Relaxed surfaces of Cu17Na2 (P4/nmm)

Miller indices refer to the conventional cell with roughly a = 3.5 Å, c = 42.1 Å. A slab's termination, or an adsorbate's site, needn't be the most stable one. Unless it was free, the lattice is the bulk crystal's, which may come from another functional.

A (001) slab (34 Cu and 4 Na atoms), relaxed in r2SCAN+rVV10:
38
Lattice="3.5392 0 0 0 3.5392 0 0 0 54.2197" pbc="T T F"
Na 2.654 2.654 7.474
Na 0.885 0.885 10.353
Cu 2.654 0.885 12.745
Cu 0.885 2.654 12.745
Cu 0.885 0.885 14.521
Cu 2.654 2.654 14.521
Cu 2.654 0.885 16.322
Cu 0.885 2.654 16.322
Cu 0.885 0.885 18.122
Cu 2.654 2.654 18.121
Cu 2.654 0.885 19.919
Cu 0.885 2.654 19.919
Cu 0.885 0.885 21.718
Cu 2.654 2.654 21.718
Cu 2.654 0.885 23.515
Cu 0.885 2.654 23.515
Cu 0.885 0.885 25.311
Cu 2.654 2.654 25.312
Cu 2.654 0.885 27.11
Cu 0.885 2.654 27.11
Cu 0.885 0.885 28.908
Cu 2.654 2.654 28.908
Cu 2.654 0.885 30.705
Cu 0.885 2.654 30.705
Cu 0.885 0.885 32.502
Cu 2.654 2.654 32.502
Cu 2.654 0.885 34.301
Cu 0.885 2.654 34.301
Cu 0.885 0.885 36.098
Cu 2.654 2.654 36.098
Cu 2.654 0.885 37.898
Cu 0.885 2.654 37.898
Cu 0.885 0.885 39.699
Cu 2.654 2.654 39.698
Cu 2.654 0.885 41.475
Cu 0.885 2.654 41.475
Na 2.654 2.654 43.866
Na 0.885 0.885 46.745

A (119) slab (170 Cu and 20 Na atoms), relaxed in r2SCAN+rVV10:
190
Lattice="5.0052 0 0 2.5026 47.8841 0 0 0 27.8203" pbc="T T F"
Na 5.007 13.757 7.243
Cu 1.251 11.309 8.161
Cu 3.76 11.31 8.162
Cu 2.505 9.238 8.286
Cu 5.007 9.237 8.286
Cu 1.252 7.116 8.439
Cu 3.755 7.116 8.439
Na 2.503 16.58 8.401
Cu 2.503 4.978 8.595
Cu 5.006 4.977 8.595
Cu 1.252 2.835 8.767
Cu 3.754 2.835 8.767
Cu 2.503 0.688 8.956
Cu 5.005 0.688 8.956
Cu 3.754 46.426 9.154
Cu 6.257 46.426 9.154
Cu 2.502 44.282 9.352
Cu 5.005 44.282 9.351
Na 5.005 19.31 9.508
Cu 3.754 42.136 9.547
Cu 6.256 42.136 9.547
Cu 2.502 39.989 9.746
Cu 5.005 39.989 9.746
Cu 3.753 37.842 9.942
Cu 6.256 37.842 9.942
Na 2.504 13.021 10.085
Cu 2.502 35.694 10.14
Cu 5.005 35.694 10.14
Cu 1.258 10.2 10.286
Cu 3.749 10.2 10.287
Cu 3.753 33.546 10.337
Cu 6.256 33.546 10.337
Cu 2.503 8.053 10.437
Cu 5.006 8.059 10.438
Cu 2.502 31.4 10.535
Cu 5.005 31.399 10.534
Cu 1.252 5.896 10.586
Cu 3.755 5.896 10.586
Cu 3.753 29.255 10.733
Cu 6.256 29.255 10.733
Cu 2.503 3.737 10.752
Cu 5.006 3.737 10.751
Na 2.502 22.337 10.804
Cu 1.252 1.588 10.937
Cu 3.754 1.588 10.937
Na 5.006 15.604 10.874
Cu 2.502 27.116 10.925
Cu 5.005 27.119 10.927
Cu 2.503 47.326 11.134
Cu 5.005 47.325 11.134
Cu 3.757 25.002 11.202
Cu 6.252 25.002 11.202
Cu 3.754 45.18 11.335
Cu 6.256 45.18 11.335
Cu 2.502 43.033 11.529
Cu 5.005 43.033 11.529
Cu 3.754 40.886 11.726
Cu 6.256 40.886 11.726
Na 2.503 18.179 11.893
Cu 2.503 38.738 11.923
Cu 5.005 38.738 11.923
Cu 3.754 36.59 12.119
Cu 6.256 36.59 12.119
Cu 2.502 34.442 12.318
Cu 5.005 34.442 12.317
Cu 1.251 9.001 12.416
Cu 3.757 9.001 12.416
Na 5.006 11.764 12.443
Cu 3.753 32.292 12.514
Cu 6.256 32.292 12.515
Cu 2.504 6.84 12.578
Cu 5.006 6.836 12.575
Cu 1.252 4.657 12.73
Cu 3.755 4.657 12.73
Cu 2.502 30.141 12.715
Cu 5.005 30.142 12.715
Cu 2.504 2.499 12.923
Cu 5.006 2.499 12.923
Cu 3.753 27.989 12.915
Cu 6.256 27.989 12.915
Cu 1.252 0.35 13.12
Cu 3.755 0.35 13.12
Na 5.005 20.918 13.113
Cu 2.502 25.826 13.126
Cu 5.004 25.828 13.129
Cu 1.252 23.639 13.269
Cu 3.751 23.639 13.269
Cu 2.503 46.087 13.32
Cu 5.006 46.087 13.321
Na 2.503 14.469 13.468
Cu 3.754 43.938 13.517
Cu 6.257 43.938 13.517
Cu 2.503 41.791 13.714
Cu 5.005 41.791 13.714
Cu 3.754 39.644 13.91
Cu 6.257 39.644 13.91
Cu 2.503 37.497 14.107
Cu 5.005 37.497 14.107
Cu 3.754 35.35 14.303
Cu 6.256 35.35 14.303
Na 5.005 16.935 14.353
Cu 2.502 33.201 14.5
Cu 5.005 33.201 14.5
Cu 1.25 7.765 14.552
Cu 3.757 7.765 14.552
Cu 2.503 5.576 14.692
Cu 5.006 5.578 14.694
Na 2.503 10.486 14.707
Cu 3.753 31.054 14.7
Cu 6.256 31.054 14.701
Cu 1.252 3.415 14.906
Cu 3.755 3.415 14.906
Cu 2.502 28.905 14.898
Cu 5.004 28.905 14.897
Cu 2.503 1.262 15.106
Cu 5.006 1.263 15.105
Cu 3.753 26.747 15.09
Cu 6.256 26.747 15.09
Cu 2.501 24.568 15.245
Cu 5.004 24.564 15.242
Cu 3.754 46.997 15.306
Cu 6.257 46.997 15.306
Na 2.501 19.64 15.378
Cu 1.252 22.403 15.405
Cu 3.751 22.403 15.404
Cu 2.503 44.846 15.503
Cu 5.006 44.847 15.503
Cu 3.754 42.698 15.701
Cu 6.257 42.698 15.701
Na 5.005 13.225 15.928
Cu 2.503 40.55 15.897
Cu 5.005 40.55 15.897
Cu 3.754 38.402 16.094
Cu 6.257 38.402 16.094
Cu 2.503 36.255 16.292
Cu 5.005 36.255 16.292
Cu 3.754 34.108 16.486
Cu 6.257 34.108 16.486
Cu 1.256 6.402 16.619
Cu 3.751 6.402 16.619
Cu 2.502 31.963 16.686
Cu 5.005 31.963 16.686
Cu 2.503 4.285 16.894
Cu 5.006 4.288 16.896
Na 2.502 15.8 16.946
Cu 3.753 29.816 16.883
Cu 6.256 29.816 16.883
Na 5.006 9.067 17.016
Cu 1.251 2.149 17.087
Cu 3.755 2.149 17.087
Cu 2.502 27.667 17.069
Cu 5.004 27.667 17.069
Cu 3.753 25.508 17.234
Cu 6.256 25.508 17.234
Cu 0 0.004 17.285
Cu 2.503 0.005 17.286
Cu 2.502 23.345 17.383
Cu 5.004 23.351 17.383
Cu 1.244 21.204 17.534
Cu 3.759 21.204 17.534
Cu 3.755 45.742 17.483
Cu 6.257 45.742 17.483
Na 5.004 18.383 17.735
Cu 2.503 43.594 17.681
Cu 5.006 43.594 17.681
Cu 3.754 41.446 17.879
Cu 6.257 41.446 17.878
Cu 2.503 39.299 18.075
Cu 5.006 39.299 18.075
Na 2.502 12.094 18.313
Cu 3.754 37.152 18.273
Cu 6.257 37.152 18.273
Cu 2.503 35.006 18.469
Cu 5.005 35.006 18.469
Cu 3.754 32.862 18.666
Cu 6.257 32.862 18.666
Cu 2.502 30.716 18.865
Cu 5.005 30.716 18.865
Cu 3.754 28.569 19.053
Cu 6.256 28.569 19.053
Cu 2.502 26.427 19.225
Cu 5.005 26.426 19.225
Na 5.004 14.824 19.42
Cu 3.752 24.288 19.381
Cu 6.255 24.288 19.381
Cu 2.5 22.167 19.535
Cu 5.003 22.166 19.534
Cu 1.252 20.095 19.659
Cu 3.748 20.094 19.658
Na 2.5 17.647 20.577

A (102) slab (102 Cu and 12 Na atoms), relaxed in r2SCAN+rVV10 with the first 56 atoms held:
114
Lattice="3.5392 0 0 0 42.845 0 0 0 28.2885" pbc="T T F"
Cu 2.654 9.315 11.562
Cu 2.654 0.164 11.823
Cu 0.885 32.087 11.788
Cu 0.885 11.089 11.859
Cu 0.885 1.935 12.12
Cu 2.654 33.858 12.085
Cu 2.654 12.839 12.152
Na 2.654 24.138 12.251
Cu 2.654 3.707 12.417
Cu 0.885 35.629 12.381
Na 0.885 15.198 12.547
Cu 0.885 26.498 12.646
Cu 0.885 5.478 12.713
Cu 2.654 37.401 12.678
Cu 2.654 28.248 12.939
Cu 2.654 7.249 13.01
Cu 0.885 39.172 12.975
Cu 0.885 30.021 13.236
Cu 0.885 9.023 13.307
Cu 2.654 40.945 13.272
Na 0.885 20.931 13.508
Cu 2.654 31.795 13.533
Cu 2.654 10.797 13.604
Cu 0.885 42.717 13.569
Cu 0.885 33.566 13.83
Cu 2.654 1.643 13.865
Cu 0.885 12.547 13.897
Cu 2.654 35.337 14.127
Cu 0.885 3.415 14.162
Cu 2.654 26.205 14.391
Cu 0.885 37.109 14.423
Cu 2.654 5.186 14.459
Cu 0.885 27.955 14.684
Cu 2.654 38.88 14.72
Cu 0.885 6.957 14.755
Na 2.654 17.821 14.781
Cu 2.654 29.729 14.981
Cu 0.885 40.652 15.017
Cu 2.654 8.731 15.052
Cu 0.885 10.504 15.35
Cu 0.885 31.502 15.278
Cu 2.654 42.425 15.314
Cu 0.885 1.351 15.61
Cu 2.654 12.254 15.643
Cu 2.654 33.274 15.575
Na 2.654 23.553 15.741
Cu 2.654 3.123 15.907
Cu 0.885 35.045 15.872
Na 0.885 14.614 16.038
Cu 0.885 25.913 16.136
Cu 0.885 4.894 16.204
Cu 2.654 36.817 16.169
Cu 2.654 27.663 16.43
Cu 2.654 6.665 16.501
Cu 0.885 38.588 16.465
Cu 0.885 29.437 16.727
Cu 2.654 27.551 7.541
Cu 0.885 29.233 7.754
Cu 2.654 30.963 8.02
Cu 0.885 32.715 8.308
Cu 2.654 34.472 8.606
Na 2.654 24.821 8.698
Cu 0.885 36.23 8.905
Cu 0.885 27.153 9.184
Cu 2.654 37.991 9.205
Cu 2.654 28.917 9.479
Cu 0.885 39.762 9.504
Cu 0.885 30.672 9.742
Cu 2.654 41.534 9.807
Na 0.885 21.531 9.988
Cu 2.654 32.42 10.028
Cu 0.885 0.454 10.112
Cu 0.885 34.176 10.321
Cu 2.654 2.225 10.411
Cu 2.654 35.934 10.619
Cu 0.885 3.994 10.708
Cu 2.654 26.82 10.91
Cu 0.885 37.703 10.917
Cu 2.654 5.764 11.005
Cu 0.885 28.581 11.206
Cu 2.654 39.471 11.211
Cu 0.885 7.542 11.3
Na 2.654 18.406 11.253
Cu 2.654 30.342 11.499
Cu 0.885 41.238 11.513
Cu 0.885 8.41 16.79
Cu 2.654 40.359 16.775
Na 0.885 20.346 17.036
Cu 2.654 31.21 16.988
Cu 2.654 10.171 17.082
Cu 0.885 42.126 17.078
Cu 0.885 32.988 17.284
Cu 2.654 1.049 17.372
Cu 0.885 11.932 17.379
Cu 2.654 34.758 17.581
Cu 0.885 2.818 17.669
Cu 0.885 36.527 17.878
Cu 2.654 4.576 17.967
Cu 2.654 38.298 18.176
Cu 0.885 6.332 18.26
Na 2.654 17.221 18.3
Cu 2.654 8.08 18.546
Cu 0.885 40.063 18.482
Cu 0.885 9.835 18.81
Cu 2.654 41.835 18.784
Cu 0.885 0.761 19.084
Cu 2.654 11.599 19.105
Cu 2.654 2.522 19.384
Na 0.885 13.931 19.59
Cu 0.885 4.28 19.682
Cu 2.654 6.037 19.981
Cu 0.885 7.789 20.268
Cu 2.654 9.519 20.534
Cu 0.885 11.201 20.748

A (119) slab (170 Cu and 20 Na atoms), relaxed in r2SCAN+rVV10:
190
Lattice="5.0052 0 0 2.5026 47.8841 0 0 0 25.7284" pbc="T T F"
Cu 2.503 34.957 7.407
Cu 5.005 34.959 7.406
Na 2.503 19.072 7.494
Cu 3.755 32.834 7.547
Cu 6.256 32.834 7.547
Na 5.005 25.99 7.646
Cu 2.503 30.707 7.745
Cu 5.005 30.701 7.744
Cu 1.251 5.171 7.775
Cu 3.754 5.171 7.775
Cu 2.503 3.042 7.9
Cu 5.005 3.042 7.899
Cu 3.748 28.598 8.028
Cu 6.262 28.598 8.028
Cu 1.251 0.9 8.097
Cu 3.754 0.9 8.097
Cu 2.503 46.642 8.305
Cu 5.005 46.642 8.305
Cu 3.754 44.504 8.515
Cu 6.256 44.504 8.515
Na 2.503 15.064 8.57
Na 5.005 21.786 8.559
Cu 2.503 42.363 8.704
Cu 5.005 42.363 8.704
Cu 3.754 40.222 8.888
Cu 6.257 40.222 8.888
Cu 2.503 38.077 9.045
Cu 5.005 38.078 9.045
Cu 1.255 12.514 9.322
Cu 3.75 12.514 9.322
Cu 3.754 35.959 9.259
Cu 6.256 35.959 9.259
Cu 2.503 10.43 9.388
Cu 5.005 10.432 9.389
Cu 1.251 8.303 9.479
Cu 3.754 8.303 9.479
Cu 2.503 33.762 9.532
Cu 5.005 33.761 9.531
Cu 2.503 6.179 9.633
Cu 5.005 6.179 9.633
Cu 3.754 31.592 9.727
Cu 6.256 31.592 9.727
Na 5.005 17.823 9.84
Cu 1.251 3.982 9.888
Cu 3.754 3.982 9.888
Na 2.503 24.52 9.966
Cu 2.503 29.428 9.956
Cu 5.005 29.426 9.952
Cu 2.503 1.814 10.07
Cu 5.005 1.814 10.07
Cu 3.755 27.242 10.096
Cu 6.256 27.242 10.096
Cu 3.754 47.544 10.28
Cu 6.256 47.544 10.28
Cu 2.503 45.397 10.497
Cu 5.005 45.397 10.497
Cu 3.754 43.249 10.692
Cu 6.257 43.249 10.692
Na 2.503 20.47 10.919
Cu 2.503 41.094 10.875
Cu 5.005 41.095 10.875
Cu 3.754 38.937 11.048
Cu 6.256 38.937 11.048
Na 5.005 14.158 11.338
Cu 2.503 36.792 11.262
Cu 5.005 36.792 11.262
Cu 1.246 11.337 11.406
Cu 3.759 11.337 11.406
Cu 2.503 9.181 11.504
Cu 5.005 9.176 11.503
Cu 3.754 34.653 11.491
Cu 6.256 34.653 11.491
Cu 1.252 7.02 11.65
Cu 3.754 7.02 11.65
Cu 2.503 32.496 11.703
Cu 5.005 32.496 11.703
Cu 2.503 4.872 11.845
Cu 5.005 4.872 11.845
Cu 3.754 30.338 11.911
Cu 6.256 30.338 11.911
Cu 1.251 2.711 12.049
Cu 3.754 2.711 12.049
Na 5.005 23.252 12.114
Cu 2.503 28.163 12.08
Cu 5.005 28.166 12.081
Cu 3.756 26.01 12.234
Cu 6.255 26.01 12.234
Cu 2.503 0.561 12.258
Cu 5.005 0.561 12.258
Na 2.503 16.792 12.313
Cu 3.754 46.301 12.481
Cu 6.256 46.301 12.481
Cu 2.503 44.155 12.685
Cu 5.005 44.154 12.685
Cu 3.754 41.998 12.864
Cu 6.257 41.998 12.864
Cu 2.503 39.842 13.043
Cu 5.005 39.843 13.043
Cu 3.754 37.696 13.247
Cu 6.256 37.696 13.247
Na 5.005 19.32 13.415
Cu 1.253 10.103 13.495
Cu 3.752 10.103 13.495
Cu 2.503 35.552 13.47
Cu 5.005 35.552 13.47
Cu 2.503 7.946 13.647
Cu 5.005 7.95 13.649
Na 2.503 12.861 13.615
Cu 3.754 33.401 13.679
Cu 6.257 33.401 13.679
Cu 1.252 5.775 13.818
Cu 3.754 5.775 13.818
Cu 2.503 31.24 13.884
Cu 5.005 31.241 13.884
Cu 2.503 3.616 14.025
Cu 5.005 3.617 14.026
Cu 3.754 29.093 14.078
Cu 6.256 29.093 14.078
Cu 1.251 1.46 14.238
Cu 3.754 1.46 14.238
Cu 2.503 26.937 14.226
Cu 5.005 26.931 14.225
Cu 3.749 24.775 14.322
Cu 6.262 24.775 14.322
Na 2.503 21.955 14.39
Cu 2.503 47.205 14.466
Cu 5.005 47.205 14.466
Cu 3.754 45.06 14.681
Cu 6.256 45.06 14.681
Na 5.005 15.643 14.809
Cu 2.503 42.902 14.853
Cu 5.005 42.902 14.853
Cu 3.754 40.748 15.037
Cu 6.257 40.748 15.037
Cu 2.503 38.6 15.232
Cu 5.005 38.6 15.231
Cu 3.754 36.453 15.448
Cu 6.256 36.453 15.448
Cu 1.252 8.871 15.632
Cu 3.753 8.871 15.632
Cu 2.503 34.299 15.658
Cu 5.005 34.299 15.658
Cu 2.503 6.686 15.776
Cu 5.005 6.684 15.773
Na 5.005 11.592 15.762
Cu 3.754 32.131 15.841
Cu 6.257 32.131 15.841
Na 2.503 18.29 15.889
Cu 1.252 4.521 16.001
Cu 3.754 4.521 16.001
Cu 2.503 29.933 16.096
Cu 5.005 29.934 16.095
Cu 2.503 2.351 16.197
Cu 5.005 2.351 16.197
Cu 3.754 27.81 16.249
Cu 6.256 27.81 16.249
Cu 2.503 25.681 16.34
Cu 5.005 25.682 16.34
Cu 1.248 23.599 16.406
Cu 3.758 23.599 16.406
Cu 1.251 0.154 16.469
Cu 3.754 0.154 16.469
Cu 2.503 45.919 16.683
Cu 5.005 45.919 16.683
Cu 3.754 43.775 16.841
Cu 6.257 43.775 16.841
Cu 2.503 41.633 17.024
Cu 5.005 41.634 17.024
Na 2.503 14.327 17.17
Na 5.005 21.048 17.159
Cu 3.754 39.493 17.213
Cu 6.256 39.493 17.213
Cu 2.503 37.355 17.423
Cu 5.005 37.355 17.423
Cu 3.754 35.213 17.631
Cu 6.257 35.213 17.631
Cu 1.245 7.515 17.7
Cu 3.76 7.515 17.7
Cu 2.503 33.071 17.829
Cu 5.005 33.071 17.828
Cu 2.503 5.412 17.985
Cu 5.005 5.406 17.983
Cu 3.754 30.941 17.954
Cu 6.257 30.941 17.954
Na 2.503 10.123 18.082
Cu 1.252 3.279 18.181
Cu 3.753 3.279 18.181
Na 5.005 17.041 18.235
Cu 2.503 1.154 18.322
Cu 5.005 1.155 18.322

A (114) slab (170 Cu and 20 Na atoms), relaxed in r2SCAN+rVV10:
190
Lattice="5.0052 0 0 0 43.4258 0 0 0 26.3375" pbc="T T F"
Na 2.503 21.266 7.144
Cu 1.256 26.994 7.236
Cu 3.749 26.994 7.236
Cu 0 32.432 7.302
Cu 2.503 32.432 7.303
Cu 1.251 37.875 7.451
Cu 3.754 37.875 7.451
Na 0 24.335 7.573
Cu 0 43.3 7.609
Cu 2.503 43.301 7.609
Na 0 13.731 7.716
Cu 1.251 5.324 7.798
Cu 3.754 5.324 7.798
Cu 1.251 30.409 7.966
Cu 3.754 30.409 7.966
Cu 0 10.782 8.081
Cu 2.503 10.825 8.065
Cu 0 35.848 8.093
Cu 2.503 35.848 8.093
Cu 1.251 41.275 8.252
Cu 3.754 41.275 8.252
Cu 0 3.288 8.423
Cu 2.503 3.288 8.423
Cu 1.256 8.75 8.658
Cu 3.749 8.75 8.658
Cu 0 28.409 8.724
Cu 2.503 28.412 8.73
Cu 1.251 33.863 8.845
Cu 3.754 33.863 8.845
Na 2.503 17.616 8.948
Cu 0 39.291 9.006
Cu 2.503 39.291 9.006
Cu 1.251 1.294 9.161
Cu 3.754 1.294 9.161
Cu 0 6.741 9.357
Cu 2.503 6.737 9.359
Cu 1.251 26.314 9.524
Cu 3.754 26.314 9.524
Na 0 20.523 9.577
Cu 1.248 12.108 9.722
Cu 3.757 12.108 9.722
Cu 0 31.802 9.659
Cu 2.503 31.802 9.66
Cu 1.251 37.229 9.807
Cu 3.754 37.229 9.807
Cu 0 42.655 9.965
Cu 2.503 42.655 9.965
Cu 1.251 4.661 10.143
Cu 3.754 4.661 10.143
Na 2.503 23.607 10.119
Cu 0 10.079 10.423
Cu 2.503 10.082 10.41
Cu 1.25 29.759 10.41
Cu 3.755 29.759 10.41
Cu 0 35.196 10.558
Cu 2.503 35.197 10.557
Cu 1.251 40.62 10.718
Cu 3.754 40.62 10.718
Cu 0 2.617 10.879
Cu 2.503 2.617 10.879
Cu 1.252 8.043 11.101
Cu 3.753 8.043 11.101
Na 2.503 14.264 11.147
Cu 0 27.709 11.152
Cu 2.503 27.706 11.153
Cu 1.251 33.178 11.322
Cu 3.754 33.178 11.322
Cu 0 38.597 11.481
Cu 2.503 38.597 11.481
Cu 1.251 0.593 11.638
Cu 3.754 0.593 11.638
Na 0 17.105 11.611
Cu 0 6.015 11.824
Cu 2.503 6.014 11.824
Cu 1.248 25.648 11.88
Cu 3.757 25.648 11.88
Cu 1.259 11.505 12.086
Cu 3.746 11.505 12.086
Na 2.503 19.879 12.089
Cu 0 31.147 12.085
Cu 2.503 31.145 12.085
Cu 1.251 36.569 12.246
Cu 3.754 36.569 12.246
Cu 0 41.99 12.406
Cu 2.503 41.99 12.405
Cu 1.251 3.981 12.571
Cu 3.754 3.981 12.571
Na 0 22.93 12.605
Cu 2.503 9.45 12.794
Cu 0 9.453 12.796
Cu 1.251 29.105 12.826
Cu 3.754 29.105 12.826
Cu 0 34.547 13.009
Cu 2.503 34.547 13.009
Cu 1.251 39.964 13.169
Cu 3.754 39.964 13.169
Cu 0 1.956 13.328
Cu 2.503 1.956 13.329
Cu 1.251 7.398 13.512
Cu 3.754 7.398 13.512
Cu 0 27.05 13.542
Cu 2.503 27.053 13.544
Na 0 13.573 13.733
Cu 1.251 32.522 13.767
Cu 3.754 32.522 13.767
Cu 0 37.939 13.932
Cu 2.503 37.939 13.932
Cu 1.251 43.359 14.092
Cu 3.754 43.359 14.092
Na 2.503 16.624 14.249
Cu 0 5.356 14.252
Cu 2.503 5.358 14.253
Cu 1.259 24.998 14.251
Cu 3.746 24.998 14.251
Cu 1.248 10.855 14.458
Cu 3.757 10.855 14.458
Cu 0 30.489 14.514
Cu 2.503 30.489 14.513
Na 0 19.398 14.727
Cu 1.251 35.91 14.7
Cu 3.754 35.91 14.7
Cu 0 41.331 14.857
Cu 2.503 41.331 14.857
Cu 1.251 3.325 15.015
Cu 3.754 3.325 15.015
Cu 0 8.794 15.186
Cu 2.503 8.797 15.184
Na 2.503 22.239 15.19
Cu 1.252 28.46 15.237
Cu 3.753 28.46 15.237
Cu 0 33.886 15.459
Cu 2.503 33.886 15.459
Cu 1.251 39.309 15.62
Cu 3.754 39.309 15.62
Cu 0 1.307 15.779
Cu 2.503 1.306 15.78
Cu 1.25 6.744 15.927
Cu 3.755 6.744 15.927
Cu 0 26.424 15.914
Cu 2.503 26.421 15.928
Na 2.503 12.896 16.218
Cu 1.251 31.842 16.194
Cu 3.754 31.842 16.194
Cu 0 37.274 16.372
Cu 2.503 37.274 16.372
Cu 1.251 42.7 16.53
Cu 3.754 42.7 16.53
Cu 1.248 24.395 16.615
Cu 3.757 24.395 16.615
Cu 0 4.701 16.678
Cu 2.503 4.701 16.677
Cu 1.251 10.189 16.813
Cu 3.754 10.189 16.813
Na 0 15.98 16.76
Cu 0 29.762 16.981
Cu 2.503 29.766 16.979
Cu 1.251 35.209 17.176
Cu 3.754 35.209 17.176
Cu 0 40.638 17.332
Cu 2.503 40.638 17.332
Na 2.503 18.887 17.389
Cu 1.251 2.64 17.492
Cu 3.754 2.64 17.492
Cu 0 8.094 17.613
Cu 2.503 8.091 17.608
Cu 1.256 27.753 17.679
Cu 3.749 27.753 17.679
Cu 0 33.215 17.915
Cu 2.503 33.215 17.915
Cu 1.251 38.654 18.085
Cu 3.754 38.654 18.085
Cu 0 0.656 18.245
Cu 2.503 0.655 18.244
Cu 0 25.721 18.257
Cu 2.503 25.678 18.273
Cu 1.251 6.094 18.372
Cu 3.754 6.094 18.372
Cu 1.251 31.179 18.539
Cu 3.754 31.179 18.539
Na 0 22.772 18.622
Cu 0 36.628 18.728
Cu 2.503 36.628 18.728
Na 0 12.168 18.764
Cu 1.251 42.054 18.886
Cu 3.754 42.054 18.886
Cu 0 4.071 19.035
Cu 2.503 4.071 19.035
Cu 1.256 9.509 19.102
Cu 3.749 9.509 19.102
Na 2.503 15.237 19.193

A (101) slab (102 Cu and 12 Na atoms), relaxed in r2SCAN+rVV10 with the first 48 atoms held:
114
Lattice="3.5392 0 0 0 42.4042 0 0 0 26.0328" pbc="T T F"
Cu 2.654 27.438 10.937
Cu 0.885 6.643 10.971
Cu 2.654 8.433 11.121
Cu 0.885 29.206 11.085
Cu 2.654 30.998 11.235
Cu 0.885 10.224 11.271
Cu 2.654 12.017 11.421
Cu 0.885 32.79 11.385
Cu 2.654 34.58 11.535
Cu 0.885 13.785 11.569
Cu 0.885 36.369 11.685
Cu 2.654 38.159 11.835
Na 2.654 19.114 12.015
Cu 0.885 39.949 11.985
Cu 2.654 41.74 12.135
Cu 0.885 1.126 12.285
Cu 2.654 2.916 12.435
Na 2.654 24.906 12.501
Cu 0.885 4.706 12.585
Cu 2.654 6.495 12.734
Cu 0.885 27.29 12.7
Cu 2.654 29.058 12.848
Cu 0.885 8.284 12.884
Cu 2.654 10.077 13.034
Cu 0.885 30.851 12.998
Cu 2.654 32.643 13.149
Cu 0.885 11.869 13.184
Cu 2.654 13.637 13.333
Cu 0.885 34.432 13.298
Cu 2.654 36.221 13.448
Na 0.885 16.021 13.532
Cu 0.885 38.012 13.598
Cu 2.654 39.801 13.748
Cu 0.885 41.592 13.898
Cu 2.654 0.978 14.048
Na 0.885 21.813 14.017
Cu 0.885 2.768 14.198
Cu 2.654 4.558 14.348
Cu 0.885 6.348 14.498
Cu 2.654 27.143 14.464
Cu 2.654 8.137 14.648
Cu 0.885 28.91 14.612
Cu 0.885 9.929 14.798
Cu 2.654 30.703 14.762
Cu 2.654 11.722 14.948
Cu 0.885 32.495 14.912
Cu 0.885 13.489 15.096
Cu 2.654 34.284 15.062
Cu 2.654 27.902 7.514
Cu 0.885 29.597 7.601
Cu 2.654 31.345 7.73
Cu 0.885 33.115 7.873
Cu 2.654 34.894 8.022
Cu 0.885 36.675 8.171
Cu 2.654 38.458 8.324
Cu 0.885 40.247 8.476
Na 2.654 19.449 8.574
Cu 2.654 42.035 8.626
Cu 0.885 1.418 8.777
Cu 2.654 3.213 8.928
Na 2.654 25.262 8.866
Cu 0.885 5.004 9.083
Cu 2.654 6.789 9.24
Cu 0.885 27.627 9.183
Cu 2.654 29.415 9.34
Cu 0.885 8.577 9.392
Cu 2.654 10.355 9.542
Cu 0.885 31.192 9.47
Cu 2.654 32.964 9.611
Cu 0.885 12.124 9.68
Na 0.885 16.191 9.81
Cu 0.885 34.746 9.753
Cu 2.654 13.828 9.896
Cu 2.654 36.525 9.903
Cu 0.885 38.313 10.054
Cu 2.654 40.1 10.201
Cu 0.885 41.889 10.355
Cu 2.654 1.276 10.501
Na 0.885 22.144 10.469
Cu 0.885 3.063 10.654
Cu 2.654 4.855 10.805
Cu 0.885 36.072 15.228
Cu 2.654 37.865 15.379
Cu 0.885 39.651 15.532
Na 2.654 18.783 15.564
Cu 2.654 41.443 15.678
Cu 0.885 0.827 15.832
Cu 2.654 2.614 15.979
Cu 0.885 4.402 16.13
Cu 0.885 27.099 16.137
Na 2.654 24.736 16.223
Cu 2.654 6.181 16.28
Cu 0.885 7.963 16.422
Cu 2.654 28.803 16.353
Cu 0.885 30.572 16.491
Cu 2.654 9.735 16.563
Cu 2.654 32.35 16.641
Cu 0.885 11.512 16.693
Cu 0.885 34.138 16.793
Cu 2.654 13.3 16.85
Cu 2.654 35.923 16.95
Cu 0.885 37.714 17.105
Na 0.885 15.665 17.167
Cu 2.654 39.509 17.256
Cu 0.885 41.296 17.406
Na 0.885 21.478 17.459
Cu 2.654 0.681 17.557
Cu 0.885 2.469 17.709
Cu 2.654 4.252 17.862
Cu 0.885 6.033 18.011
Cu 2.654 7.813 18.159
Cu 0.885 9.583 18.303
Cu 2.654 11.33 18.432
Cu 0.885 13.026 18.519
